Relaxed point defects in Cu4SiP8 (I41/a)

Each is one defect in a periodic cell, named by the atoms that it adds and removes. Nearby atoms may have rearranged, and its site needn't be the most stable one. Unless it was free, the lattice is the bulk crystal's, which may come from another functional.

Cu in place of one P atom (Cu25P47Si6, charge +2), loosely relaxed in r2SCAN:
78
Lattice="6.0918 -6.0918 -8.5502 -6.0918 -6.0918 -8.5502 6.0918 6.0918 -8.5502" pbc="T T T"
Cu 6.279 -5.495 -21.735
P 3.326 -7.262 -20.805
P 4.73 -4.129 -20.653
Cu 2.496 -2.838 -20.329
Cu 2.469 -9.03 -19.672
P 4.187 -5.795 -19.357
Si 6.102 -3.073 -19.219
P 2.698 -4.859 -18.02
P 9.407 -1.166 -17.928
P 1.453 -8.184 -17.84
P 7.188 -4.458 -17.813
P 5.017 -1.677 -17.818
Cu 3.606 -3.218 -16.751
Cu 8.559 -2.901 -16.763
Cu 1.796 -6.357 -16.592
P 10.299 0.268 -16.503
Si 0.04 -9.171 -16.435
P 1.415 -1.962 -16.42
Cu 6.213 -5.529 -16.021
Cu 5.94 -0.6 -16.032
Cu -0.146 -0.584 -15.341
P 3.198 -7.233 -15.055
Cu -0.171 -5.418 -15.087
P 8.854 1.184 -15.08
P 1.098 -10.548 -15.004
P -1.027 -7.737 -15.033
P 4.69 -4.131 -14.926
P 7.494 -1.978 -14.948
P 4.236 0.277 -14.832
Cu 2.487 -2.864 -14.588
Cu 2.483 -9.042 -13.88
P 4.195 -5.847 -13.67
P 7.964 -0.279 -13.673
P 4.702 1.973 -13.553
P 1.131 -4.395 -13.537
Si 6.101 -3.052 -13.545
P -1.071 -1.638 -13.523
P 3.348 -1.156 -13.394
Cu -0.163 -6.791 -13.11
Cu 6.24 0.562 -12.451
P 2.78 -4.94 -12.225
P 1.416 -8.089 -12.062
P 7.158 -4.471 -12.147
Si 0.014 -3.033 -12.123
P 5.037 -1.663 -12.105
P -1.859 -5.814 -11.981
P 1.882 -0.272 -11.985
Cu 3.652 2.9 -11.722
Cu 3.633 -3.199 -11.061
P 1.875 -6.37 -10.806
P 7.161 1.744 -10.761
P -1.36 -4.123 -10.711
P 1.388 -1.962 -10.704
P 5.007 4.475 -10.665
P -2.744 -7.254 -10.551
P 2.772 1.168 -10.567
Cu 6.245 -5.524 -10.32
Cu 6.048 -0.62 -10.223
Cu 0.181 -5.487 -9.626
Cu -0.206 -0.619 -9.63
Si 6.109 3.091 -9.288
P 4.69 -4.139 -9.24
P 4.249 0.28 -9.171
P -4.195 -6.353 -9.136
Cu -2.474 -3.16 -8.929
Cu 2.468 -2.893 -8.898
P 4.693 2.002 -7.916
P 1.072 -4.422 -7.811
P -1.153 -1.624 -7.777
P -3.287 -4.912 -7.72
P 3.356 -1.171 -7.739
Si -0.02 -3.021 -6.415
P 1.888 -0.261 -6.317
Cu 3.644 2.891 -6.052
Cu 3.679 -3.191 -5.358
P 1.399 -1.951 -5.037
P 2.776 1.17 -4.861
Cu -0.145 -0.587 -3.941

Cu in place of one P atom (Cu25P47Si6, charge -2), relaxed in r2SCAN:
78
Lattice="6.0918 -6.0918 -8.5502 -6.0918 -6.0918 -8.5502 6.0918 6.0918 -8.5502" pbc="T T T"
Cu 6.294 -5.468 -21.726
P 3.336 -7.252 -20.768
P 4.737 -4.107 -20.682
Cu 2.477 -2.797 -20.349
Cu 2.468 -9.031 -19.655
P 4.172 -5.744 -19.35
Si 6.083 -3.047 -19.23
P 2.75 -4.893 -17.958
P 1.335 -8.162 -17.905
P 9.406 -1.181 -17.931
P 7.149 -4.442 -17.806
P 5.029 -1.615 -17.846
Cu 3.662 -3.173 -16.807
Cu 8.531 -2.895 -16.763
Cu 2.114 -6.525 -16.673
Si 0.042 -9.156 -16.475
P 10.28 0.258 -16.496
P 1.412 -1.945 -16.42
Cu 6.191 -5.546 -16.036
Cu 5.93 -0.602 -16.005
Cu -0.142 -0.571 -15.335
Cu -0.029 -5.517 -15.173
P 8.838 1.169 -15.068
P 1.086 -10.528 -15.011
P -1.047 -7.751 -15.048
P 3.211 -7.235 -14.94
P 4.671 -4.138 -14.914
P 7.485 -1.972 -14.928
P 4.215 0.282 -14.84
Cu 2.512 -2.904 -14.631
Cu 2.49 -9.059 -13.844
P 4.247 -5.849 -13.608
P 1.125 -4.424 -13.552
P 7.964 -0.284 -13.634
Si 6.085 -3.063 -13.539
P -1.081 -1.643 -13.528
P 4.719 1.944 -13.532
P 3.328 -1.179 -13.418
Cu -0.175 -6.793 -13.118
Cu 6.244 0.561 -12.421
P 2.782 -4.924 -12.229
P 7.185 -4.476 -12.16
P 1.416 -8.092 -12.056
Si 0.01 -3.048 -12.141
P 5.025 -1.633 -12.133
P -1.863 -5.802 -12.001
P 1.878 -0.278 -11.986
Cu 3.658 2.873 -11.702
Cu 3.644 -3.194 -11.061
P 1.87 -6.364 -10.807
P -1.391 -4.1 -10.724
P 1.363 -1.967 -10.71
P 7.225 1.766 -10.749
P 5.012 4.45 -10.663
P -2.749 -7.237 -10.572
P 2.747 1.169 -10.542
Cu 6.238 -5.498 -10.302
Cu 5.935 -0.605 -10.253
Cu 0.148 -5.495 -9.62
Cu -0.255 -0.656 -9.64
Si 6.127 3.059 -9.295
P 4.661 -4.152 -9.22
P 4.22 0.276 -9.155
P -4.198 -6.336 -9.147
Cu -2.514 -3.069 -8.891
Cu 2.453 -2.896 -8.91
P 4.735 1.968 -7.887
P 1.069 -4.418 -7.81
P -3.301 -4.876 -7.724
P -1.157 -1.592 -7.704
P 3.331 -1.172 -7.739
Si -0.021 -3.026 -6.4
P 1.876 -0.265 -6.331
Cu 3.652 2.895 -6.071
Cu 3.658 -3.184 -5.381
P 1.407 -1.945 -5.037
P 2.773 1.168 -4.895
Cu -0.107 -0.583 -3.906

Cu in place of one P atom (Cu25P47Si6, charge -4), loosely relaxed in r2SCAN:
78
Lattice="6.0918 -6.0918 -8.5502 -6.0918 -6.0918 -8.5502 6.0918 6.0918 -8.5502" pbc="T T T"
Cu 7.253 -4.608 -23.529
Cu 5.708 -5.594 -21.846
P 3.277 -7.319 -20.716
P 4.552 -4.127 -20.544
Cu 2.458 -2.937 -20.269
Cu 2.407 -9.007 -19.5
P 4.224 -5.879 -19.304
Si 6.135 -3.105 -19.29
P 2.779 -5.006 -17.85
P 7.272 -4.451 -17.908
P 5.046 -1.729 -17.873
P 9.443 -1.19 -17.941
P 1.296 -8.088 -17.742
Cu 8.41 -2.807 -16.784
Cu 3.646 -3.233 -16.742
P 10.379 0.257 -16.53
P 1.894 -6.469 -16.442
P 1.482 -1.964 -16.412
Si 0.025 -9.264 -16.248
Cu 6.246 -5.48 -16.071
Cu 6.065 -0.718 -16.093
Cu 0.269 -5.516 -15.25
Cu -0.199 -0.793 -15.339
P 8.898 1.115 -15.077
P -1.116 -7.795 -14.954
P 3.354 -7.414 -15.027
P 4.389 0.212 -14.958
P 4.68 -4.152 -14.899
P 7.496 -2.025 -14.849
Cu 2.492 -2.851 -14.564
Cu 2.725 -9.205 -13.558
P 4.192 -5.87 -13.623
P 7.968 -0.295 -13.612
P 4.841 1.925 -13.635
P 1.122 -4.41 -13.481
Si 5.98 -2.989 -13.463
P -1.155 -1.753 -13.461
P 3.161 -0.925 -13.539
Cu -0.235 -6.714 -13.158
P 1.773 0.754 -12.994
Cu 6.253 0.576 -12.389
P 1.352 -8.036 -12.175
P 2.793 -4.906 -12.193
P 7.117 -4.415 -12.092
P 4.849 -1.514 -12.129
P -1.905 -5.804 -11.986
Si 0.096 -3.015 -12.021
Cu 4.17 2.554 -11.505
Cu 3.582 -3.134 -10.998
P 1.893 -6.4 -10.826
P 1.512 -1.85 -10.837
P -1.347 -4.139 -10.716
P -2.755 -7.293 -10.569
P 2.859 0.932 -10.604
P 7.194 1.631 -10.593
P 5.103 4.436 -10.594
Cu 6.304 -5.508 -10.257
Cu 5.869 -0.625 -10.245
Cu -0.056 -0.614 -9.69
Cu 0.184 -5.523 -9.636
P 4.733 -4.109 -9.225
Si 6.141 3.032 -9.178
P -4.101 -6.321 -9.107
P 4.22 0.357 -9.031
Cu -2.329 -3.205 -8.898
Cu 2.315 -2.773 -8.9
P 1.161 -4.464 -7.839
P -1.024 -1.641 -7.806
P -3.175 -4.923 -7.728
P 3.336 -1.125 -7.687
P 4.83 1.962 -7.699
Si 0.094 -3.054 -6.451
P 1.863 -0.252 -6.275
Cu 3.55 2.9 -6.084
Cu 3.625 -3.244 -5.348
P 1.404 -1.961 -4.997
P 2.716 1.2 -4.839
Cu -0.161 -0.598 -3.9

Cu in place of one P atom (Cu25P47Si6, charge +1, atomic moments summing to 0.7 μB), loosely relaxed in r2SCAN:
78
Lattice="6.0918 -6.0918 -8.5502 -6.0918 -6.0918 -8.5502 6.0918 6.0918 -8.5502" pbc="T T T"
Cu 6.281 -5.494 -21.741
P 3.324 -7.264 -20.79
P 4.735 -4.129 -20.652
Cu 2.506 -2.852 -20.324
Cu 2.482 -9.043 -19.657
P 4.192 -5.795 -19.353
Si 6.105 -3.068 -19.219
P 2.718 -4.85 -18.004
P 1.421 -8.194 -17.866
P 9.402 -1.166 -17.934
P 7.188 -4.455 -17.812
P 5.025 -1.663 -17.822
Cu 3.634 -3.206 -16.752
Cu 8.558 -2.897 -16.76
Cu 1.83 -6.394 -16.619
Si 0.031 -9.173 -16.454
P 10.292 0.267 -16.506
P 1.412 -1.957 -16.416
Cu 6.22 -5.526 -16.019
Cu 5.938 -0.591 -16.027
Cu -0.153 -0.588 -15.345
P 3.214 -7.204 -15.051
Cu -0.165 -5.44 -15.09
P 8.852 1.18 -15.077
P 1.098 -10.53 -15.007
P -1.041 -7.745 -15.046
P 4.696 -4.126 -14.92
P 7.491 -1.973 -14.942
P 4.232 0.281 -14.832
Cu 2.494 -2.863 -14.594
Cu 2.49 -9.022 -13.886
P 4.21 -5.839 -13.652
P 7.965 -0.278 -13.663
P 1.125 -4.395 -13.555
P 4.701 1.973 -13.552
Si 6.105 -3.053 -13.535
P -1.079 -1.635 -13.523
P 3.354 -1.161 -13.392
Cu -0.182 -6.826 -13.113
Cu 6.244 0.568 -12.451
P 2.772 -4.925 -12.235
P 1.423 -8.09 -12.061
P 7.172 -4.477 -12.148
Si 0.011 -3.038 -12.136
P 5.05 -1.647 -12.101
P -1.862 -5.829 -11.992
P 1.882 -0.276 -11.988
Cu 3.642 2.892 -11.723
Cu 3.63 -3.19 -11.064
P 1.869 -6.361 -10.812
P -1.375 -4.122 -10.731
P 1.378 -1.966 -10.712
P 7.168 1.735 -10.743
P 5.001 4.465 -10.671
P 2.77 1.161 -10.567
P -2.746 -7.257 -10.548
Cu 6.239 -5.516 -10.314
Cu 6.053 -0.574 -10.219
Cu 0.169 -5.481 -9.627
Cu -0.206 -0.625 -9.627
Si 6.103 3.088 -9.283
P 4.673 -4.145 -9.243
P 4.24 0.273 -9.165
P -4.2 -6.351 -9.138
Cu -2.461 -3.157 -8.912
Cu 2.455 -2.898 -8.904
P 4.686 1.997 -7.909
P 1.069 -4.423 -7.807
P -1.139 -1.615 -7.766
P -3.291 -4.908 -7.721
P 3.336 -1.174 -7.743
Si -0.017 -3.021 -6.409
P 1.889 -0.27 -6.311
Cu 3.641 2.892 -6.046
Cu 3.683 -3.194 -5.359
P 1.398 -1.956 -5.023
P 2.778 1.159 -4.872
Cu -0.138 -0.586 -3.938

Cu in place of one P atom (Cu25P47Si6, charge -1, atomic moments summing to 0.7 μB), relaxed in r2SCAN:
78
Lattice="6.0918 -6.0918 -8.5502 -6.0918 -6.0918 -8.5502 6.0918 6.0918 -8.5502" pbc="T T T"
Cu 6.291 -5.468 -21.734
P 3.334 -7.265 -20.783
P 4.729 -4.122 -20.659
Cu 2.483 -2.831 -20.323
Cu 2.488 -9.045 -19.665
P 4.179 -5.781 -19.349
Si 6.09 -3.055 -19.225
P 2.726 -4.914 -17.957
P 1.334 -8.173 -17.939
P 9.406 -1.177 -17.933
P 7.164 -4.441 -17.807
P 5.021 -1.641 -17.833
Cu 3.648 -3.205 -16.779
Cu 8.537 -2.892 -16.761
Cu 2.016 -6.55 -16.644
Si 0.036 -9.148 -16.478
P 10.287 0.261 -16.502
P 1.414 -1.949 -16.418
Cu 6.207 -5.535 -16.031
Cu 5.931 -0.597 -16.015
Cu -0.143 -0.571 -15.339
Cu -0.092 -5.488 -15.135
P 8.848 1.174 -15.072
P 1.091 -10.514 -15.017
P -1.05 -7.748 -15.049
P 3.254 -7.186 -14.964
P 4.686 -4.13 -14.909
P 7.49 -1.969 -14.933
P 4.216 0.287 -14.844
Cu 2.506 -2.896 -14.618
Cu 2.493 -9.02 -13.877
P 4.261 -5.829 -13.594
P 1.125 -4.418 -13.554
P 7.968 -0.277 -13.645
Si 6.1 -3.055 -13.534
P -1.076 -1.64 -13.531
P 4.709 1.96 -13.546
P 3.332 -1.171 -13.419
Cu -0.182 -6.813 -13.117
Cu 6.247 0.572 -12.442
P 2.778 -4.919 -12.226
P 7.185 -4.481 -12.158
P 1.419 -8.089 -12.059
Si 0.013 -3.046 -12.142
P 5.027 -1.634 -12.133
P -1.861 -5.813 -11.997
P 1.88 -0.274 -11.991
Cu 3.645 2.881 -11.715
Cu 3.637 -3.186 -11.061
P 1.87 -6.363 -10.808
P -1.39 -4.102 -10.729
P 1.373 -1.966 -10.716
P 7.202 1.739 -10.733
P 5.009 4.449 -10.666
P -2.75 -7.245 -10.564
P 2.753 1.167 -10.551
Cu 6.239 -5.499 -10.302
Cu 5.939 -0.588 -10.269
Cu 0.151 -5.488 -9.624
Cu -0.23 -0.651 -9.634
Si 6.118 3.066 -9.285
P 4.663 -4.149 -9.23
P 4.22 0.276 -9.157
P -4.199 -6.34 -9.144
Cu -2.509 -3.068 -8.891
Cu 2.452 -2.896 -8.907
P 4.713 1.978 -7.892
P 1.072 -4.423 -7.808
P -3.298 -4.876 -7.731
P -1.131 -1.594 -7.722
P 3.325 -1.17 -7.738
Si -0.012 -3.027 -6.403
P 1.88 -0.271 -6.318
Cu 3.644 2.896 -6.063
Cu 3.665 -3.186 -5.362
P 1.41 -1.956 -5.024
P 2.778 1.161 -4.889
Cu -0.099 -0.589 -3.904

Cu in place of one P atom (Cu25P47Si6, charge -3, atomic moments summing to 0.6 μB), loosely relaxed in r2SCAN:
78
Lattice="6.0918 -6.0918 -8.5502 -6.0918 -6.0918 -8.5502 6.0918 6.0918 -8.5502" pbc="T T T"
Cu 7.274 -4.612 -23.503
Cu 5.726 -5.594 -21.829
P 3.274 -7.326 -20.715
P 4.551 -4.126 -20.543
Cu 2.474 -2.929 -20.261
Cu 2.397 -9.003 -19.495
P 4.216 -5.881 -19.308
Si 6.114 -3.082 -19.291
P 2.773 -5.009 -17.857
P 7.227 -4.438 -17.892
P 5.039 -1.722 -17.861
P 9.439 -1.181 -17.949
P 1.294 -8.101 -17.721
Cu 8.424 -2.814 -16.799
Cu 3.641 -3.237 -16.749
P 10.369 0.262 -16.528
P 1.883 -6.463 -16.441
P 1.473 -1.97 -16.406
Si 0.017 -9.277 -16.227
Cu 6.243 -5.486 -16.052
Cu 6.088 -0.72 -16.101
Cu -0.225 -0.81 -15.35
Cu 0.235 -5.499 -15.267
P 8.891 1.113 -15.077
P 3.341 -7.406 -15.022
P 4.411 0.206 -14.965
P -1.119 -7.796 -14.947
P 4.677 -4.151 -14.896
P 7.515 -2.03 -14.856
Cu 2.508 -2.848 -14.568
P 4.198 -5.872 -13.625
P 7.969 -0.301 -13.612
P 4.835 1.926 -13.636
Cu 2.741 -9.215 -13.548
P 1.123 -4.387 -13.495
Si 6.002 -3.001 -13.478
P -1.143 -1.747 -13.456
P 3.202 -0.933 -13.54
Cu -0.237 -6.707 -13.166
P 1.811 0.753 -12.975
Cu 6.25 0.573 -12.391
P 1.343 -8.034 -12.176
P 2.791 -4.904 -12.207
P 7.127 -4.417 -12.097
P 4.878 -1.536 -12.143
P -1.886 -5.785 -11.973
Si 0.124 -2.988 -12.02
Cu 4.175 2.58 -11.518
Cu 3.574 -3.124 -11.003
P 1.894 -6.397 -10.835
P 1.528 -1.85 -10.777
P -1.322 -4.116 -10.707
P -2.748 -7.28 -10.568
P 2.783 1.02 -10.633
P 7.192 1.633 -10.602
P 5.102 4.445 -10.597
Cu 6.309 -5.49 -10.257
Cu 5.874 -0.649 -10.252
Cu -0.08 -0.616 -9.677
Cu 0.199 -5.509 -9.639
P 4.73 -4.106 -9.224
Si 6.133 3.027 -9.192
P -4.106 -6.327 -9.106
P 4.186 0.289 -9.066
Cu -2.332 -3.204 -8.893
Cu 2.337 -2.824 -8.881
P 1.152 -4.475 -7.83
P -1.034 -1.634 -7.797
P 4.771 1.941 -7.763
P -3.166 -4.939 -7.731
P 3.318 -1.16 -7.678
Si 0.093 -3.05 -6.449
P 1.869 -0.252 -6.27
Cu 3.558 2.9 -6.087
Cu 3.612 -3.244 -5.35
P 1.415 -1.966 -4.996
P 2.731 1.196 -4.833
Cu -0.15 -0.597 -3.896

Si in place of one Cu atom (Cu23P48Si7, charge +1), loosely relaxed in r2SCAN:
78
Lattice="6.0918 -6.0918 -8.5502 -6.0918 -6.0918 -8.5502 6.0918 6.0918 -8.5502" pbc="T T T"
Si 6.202 -5.505 -21.69
P 3.323 -7.233 -20.805
P 4.376 -3.88 -20.454
Cu 2.329 -2.816 -20.224
Cu 2.469 -8.97 -19.618
P 4.196 -5.766 -19.389
Si 6.039 -3.005 -19.225
P 2.762 -4.923 -17.933
P 7.138 -4.452 -17.867
P 9.419 -1.176 -17.939
P 1.404 -8.083 -17.765
P 4.995 -1.613 -17.813
Cu 3.645 -3.196 -16.767
Cu 8.536 -2.912 -16.803
P 1.865 -6.37 -16.505
P 10.301 0.27 -16.493
Si -0.008 -9.145 -16.361
P 1.419 -1.967 -16.418
Cu 6.239 -5.515 -16.046
Cu 5.988 -0.577 -16.032
Cu 0.145 -5.507 -15.334
Cu -0.145 -0.611 -15.298
P 3.324 -7.267 -15.088
P 8.851 1.178 -15.083
P 1.173 -10.55 -14.979
P -1.088 -7.753 -14.962
P 7.507 -1.988 -14.955
P 4.707 -4.137 -14.942
P 4.276 0.265 -14.84
Cu 2.492 -2.929 -14.615
Cu 2.494 -8.988 -13.869
P 4.236 -5.833 -13.661
P 7.96 -0.279 -13.682
Si 6.123 -3.072 -13.551
P 4.706 1.973 -13.564
P 1.102 -4.456 -13.531
P -1.102 -1.748 -13.544
P 3.409 -1.231 -13.449
Cu -0.154 -6.686 -13.167
Cu 6.257 0.593 -12.48
P 2.785 -4.934 -12.24
P 1.381 -8.062 -12.082
P 7.19 -4.447 -12.13
Si 0.029 -3.078 -12.121
P 5.076 -1.678 -12.134
P -1.872 -5.824 -11.989
P 2.02 -0.358 -12.021
Cu 3.649 2.897 -11.724
Cu 3.665 -3.209 -11.073
P 1.878 -6.364 -10.812
P -1.397 -4.12 -10.727
P 1.386 -1.969 -10.716
P 5.021 4.446 -10.659
P 2.765 1.186 -10.568
P 7.137 1.633 -10.642
P -2.794 -7.229 -10.546
Cu 6.243 -5.486 -10.319
Cu 5.949 -0.606 -10.31
Cu -0.172 -0.572 -9.687
Cu 0.153 -5.489 -9.645
P 4.7 -4.131 -9.217
Si 6.089 3.046 -9.25
P -4.215 -6.329 -9.129
P 4.219 0.263 -9.146
Cu -2.44 -3.181 -8.916
Cu 2.484 -2.902 -8.911
P 4.689 1.959 -7.867
P 1.087 -4.43 -7.835
P -1.082 -1.636 -7.834
P -3.239 -4.938 -7.747
P 3.327 -1.176 -7.718
Si -0.001 -3.039 -6.432
P 1.869 -0.276 -6.305
Cu 3.588 2.858 -6.087
Cu 3.573 -3.182 -5.351
P 1.393 -1.969 -5.037
P 2.771 1.152 -4.869
Cu -0.14 -0.606 -3.925

Si in place of one Cu atom (Cu23P48Si7, charge +3), loosely relaxed in r2SCAN:
78
Lattice="6.0918 -6.0918 -8.5502 -6.0918 -6.0918 -8.5502 6.0918 6.0918 -8.5502" pbc="T T T"
Si 6.267 -5.644 -21.886
P 3.258 -7.243 -20.762
P 4.807 -4.206 -20.748
Cu 2.437 -8.989 -19.581
P 4.219 -5.843 -19.363
Si 6.148 -3.027 -19.273
P 2.773 -4.89 -17.972
P 5 -1.681 -17.867
P 9.423 -1.166 -17.939
P 1.401 -8.067 -17.75
P 7.152 -4.448 -17.849
Cu 3.68 -3.223 -16.773
Cu 8.538 -2.896 -16.806
P 1.894 -6.337 -16.519
P 10.277 0.287 -16.487
Si -0.05 -9.092 -16.364
P 1.392 -2.007 -16.399
Cu 5.962 -0.614 -16.06
Cu 6.228 -5.474 -16.029
Cu 0.161 -5.49 -15.351
Cu -0.314 -0.838 -15.354
P 3.352 -7.225 -15.095
P 8.836 1.198 -15.077
P 1.212 -10.359 -14.914
P -1.113 -7.729 -14.936
P 4.7 -4.117 -14.925
P 7.5 -1.978 -14.943
P 4.262 0.267 -14.847
Cu 2.491 -2.953 -14.623
Cu 2.576 -8.917 -13.847
P 7.937 -0.264 -13.681
P 4.263 -5.82 -13.649
P 4.709 1.977 -13.57
P 1.102 -4.464 -13.508
Si 6.103 -3.047 -13.539
P 3.361 -1.212 -13.481
P -1.124 -1.714 -13.436
Cu -0.134 -6.636 -13.17
Cu 6.218 0.564 -12.472
P 2.806 -4.917 -12.228
P 1.425 -8.013 -12.101
P 7.178 -4.434 -12.126
Si 0.04 -3.111 -12.06
P 5.023 -1.64 -12.141
P -1.874 -5.814 -11.982
P 1.955 -0.326 -12.005
Cu 3.681 2.907 -11.707
Cu 8.235 3.403 -11.679
Cu 3.656 -3.176 -11.054
P 1.898 -6.34 -10.803
P -1.418 -4.124 -10.692
P 1.395 -1.964 -10.691
P 7.149 1.645 -10.682
P 5.034 4.457 -10.653
P -2.792 -7.239 -10.56
P 2.767 1.219 -10.553
Cu 6.241 -5.488 -10.314
Cu 5.937 -0.622 -10.296
Cu 0.153 -5.501 -9.658
Cu -0.145 -0.579 -9.637
Si 6.079 3.029 -9.262
P 4.706 -4.126 -9.219
P -4.258 -6.374 -9.109
P 4.218 0.257 -9.138
Cu -2.493 -3.21 -8.876
Cu 2.489 -2.911 -8.887
P 4.682 1.958 -7.87
P 1.075 -4.446 -7.845
P -1.091 -1.657 -7.846
P -3.307 -4.968 -7.701
P 3.315 -1.164 -7.709
Si -0.007 -3.049 -6.456
P 1.873 -0.226 -6.32
Cu 3.581 2.903 -6.091
Cu 3.562 -3.18 -5.252
P 1.422 -1.967 -5.098
P 2.773 1.185 -4.852
Cu -0.102 -0.627 -3.918

Si in place of one Cu atom (Cu23P48Si7, charge -1), loosely relaxed in r2SCAN:
78
Lattice="6.0918 -6.0918 -8.5502 -6.0918 -6.0918 -8.5502 6.0918 6.0918 -8.5502" pbc="T T T"
Si 6.043 -5.208 -21.484
P 3.412 -7.291 -20.888
P 4.295 -3.768 -20.349
Cu 2.213 -2.809 -20.193
P 4.616 -5.856 -19.792
Cu 2.402 -8.901 -19.649
Si 6.035 -2.984 -19.221
P 2.854 -5.031 -17.929
P 7.136 -4.433 -17.855
P 9.442 -1.165 -17.907
P 4.987 -1.616 -17.784
P 1.411 -8.047 -17.749
Cu 3.596 -3.216 -16.779
Cu 8.526 -2.899 -16.805
P 1.831 -6.328 -16.471
P 10.345 0.288 -16.466
Si 0.037 -9.164 -16.366
P 1.379 -1.928 -16.369
Cu 6.224 -5.514 -16.045
Cu 5.991 -0.571 -16.027
Cu 0.087 -5.567 -15.283
P 3.296 -7.266 -15.081
Cu -0.087 -0.442 -15.075
P 8.861 1.181 -15.077
P 1.214 -10.593 -15.012
P -1.085 -7.766 -14.976
P 4.689 -4.13 -14.936
P 7.499 -1.994 -14.947
P 4.261 0.281 -14.874
Cu 2.495 -2.914 -14.605
Cu 2.493 -9.015 -13.887
P 4.241 -5.844 -13.659
P -1.145 -1.911 -13.707
P 7.997 -0.291 -13.673
P 4.717 1.964 -13.57
P 1.122 -4.481 -13.546
Si 6.095 -3.053 -13.544
P 3.348 -1.168 -13.453
Cu -0.174 -6.729 -13.121
Cu 6.307 0.628 -12.478
P 2.793 -4.941 -12.238
Si 0.019 -3.087 -12.19
P 1.403 -8.083 -12.074
P 7.162 -4.436 -12.118
P 5.034 -1.646 -12.145
P -1.892 -5.833 -11.97
P 1.929 -0.281 -12.031
Cu 3.655 2.891 -11.73
Cu 3.636 -3.188 -11.072
P 1.897 -6.374 -10.807
P 1.414 -1.988 -10.791
P -1.359 -4.118 -10.744
P 2.755 1.179 -10.566
P 7.172 1.577 -10.552
P 5.03 4.419 -10.633
P -2.807 -7.246 -10.52
Cu 6.248 -5.481 -10.307
Cu 5.958 -0.592 -10.332
Cu 0.168 -5.497 -9.659
Cu -0.099 -0.635 -9.651
P 4.708 -4.118 -9.216
P 4.21 0.242 -9.161
Si 6.107 3.026 -9.219
P -4.213 -6.33 -9.117
Cu -2.43 -3.121 -8.999
Cu 2.455 -2.89 -8.913
P 4.68 1.918 -7.866
P -3.198 -4.894 -7.833
P 1.089 -4.437 -7.835
P -1.103 -1.626 -7.839
P 3.319 -1.185 -7.714
Si -0.023 -3.047 -6.449
P 1.846 -0.298 -6.294
Cu 3.534 2.737 -6.117
Cu 3.609 -3.193 -5.323
P 1.376 -2 -5.047
P 2.729 1.114 -4.853
Cu -0.142 -0.626 -3.902

Si in place of one Cu atom (Cu23P48Si7, charge -3), loosely relaxed in r2SCAN:
78
Lattice="6.0918 -6.0918 -8.5502 -6.0918 -6.0918 -8.5502 6.0918 6.0918 -8.5502" pbc="T T T"
P 7.114 -4.532 -23.336
Si 5.164 -4.946 -22.141
P 3.427 -7.34 -20.848
P 4.239 -3.754 -20.237
P 4.841 -5.838 -20.124
Cu 2.429 -8.923 -19.588
Si 6.052 -2.966 -19.211
P 2.88 -5.073 -17.907
P 7.162 -4.417 -17.874
P 9.402 -1.127 -17.896
P 5.005 -1.594 -17.787
P 1.385 -8.078 -17.699
Cu 3.598 -3.226 -16.773
Cu 8.509 -2.874 -16.807
P 1.833 -6.33 -16.456
P 10.415 0.238 -16.466
P 1.459 -1.956 -16.396
Si 0.028 -9.202 -16.281
Cu 6.2 -5.519 -16.104
Cu 6.08 -0.55 -16.022
Cu 0.099 -5.561 -15.266
Cu -0.03 -0.634 -15.172
P 3.314 -7.277 -15.097
P -1.102 -7.687 -15.006
P 4.706 -4.126 -14.931
P 7.537 -1.984 -14.906
P 4.301 0.263 -14.883
P 9.192 1.156 -14.847
Cu 2.526 -2.886 -14.571
Cu 2.52 -9.04 -13.887
P 4.244 -5.854 -13.664
P -1.142 -1.974 -13.699
P 1.137 -4.456 -13.554
P 8.057 -0.283 -13.612
P 4.752 1.971 -13.602
Si 6.112 -3.051 -13.524
P 3.372 -1.141 -13.415
Cu -0.202 -6.734 -13.116
Cu 6.352 0.675 -12.457
P 2.792 -4.957 -12.244
Si 0.033 -3.102 -12.162
P 1.392 -8.077 -12.107
P 7.172 -4.432 -12.095
P 5.041 -1.667 -12.122
P -1.901 -5.824 -11.972
P 1.892 -0.286 -12.05
Cu 3.702 2.864 -11.733
Cu 8.258 3.307 -11.637
Cu 3.657 -3.225 -11.059
P 1.851 -6.37 -10.825
P 1.45 -2.007 -10.763
P -1.382 -4.121 -10.747
P 2.765 1.14 -10.606
P 5.016 4.429 -10.596
P -2.817 -7.225 -10.509
P 7.18 1.572 -10.504
Cu 6.272 -5.504 -10.295
Cu 5.955 -0.593 -10.317
Cu 0.117 -5.478 -9.667
Cu -0.121 -0.588 -9.749
P 4.729 -4.132 -9.19
P 4.198 0.264 -9.157
Si 6.112 3.034 -9.194
P -4.165 -6.288 -9.067
Cu -2.395 -3.144 -8.953
Cu 2.482 -2.962 -8.892
P -1.08 -1.594 -7.868
P -3.162 -4.881 -7.754
P 1.12 -4.524 -7.846
P 4.687 1.923 -7.843
P 3.29 -1.177 -7.74
Si 0.007 -3.112 -6.554
P 1.807 -0.289 -6.317
Cu 3.489 2.727 -6.115
Cu 3.578 -2.956 -5.222
P 1.329 -1.999 -5.082
P 2.707 1.089 -4.856
Cu -0.168 -0.668 -3.892
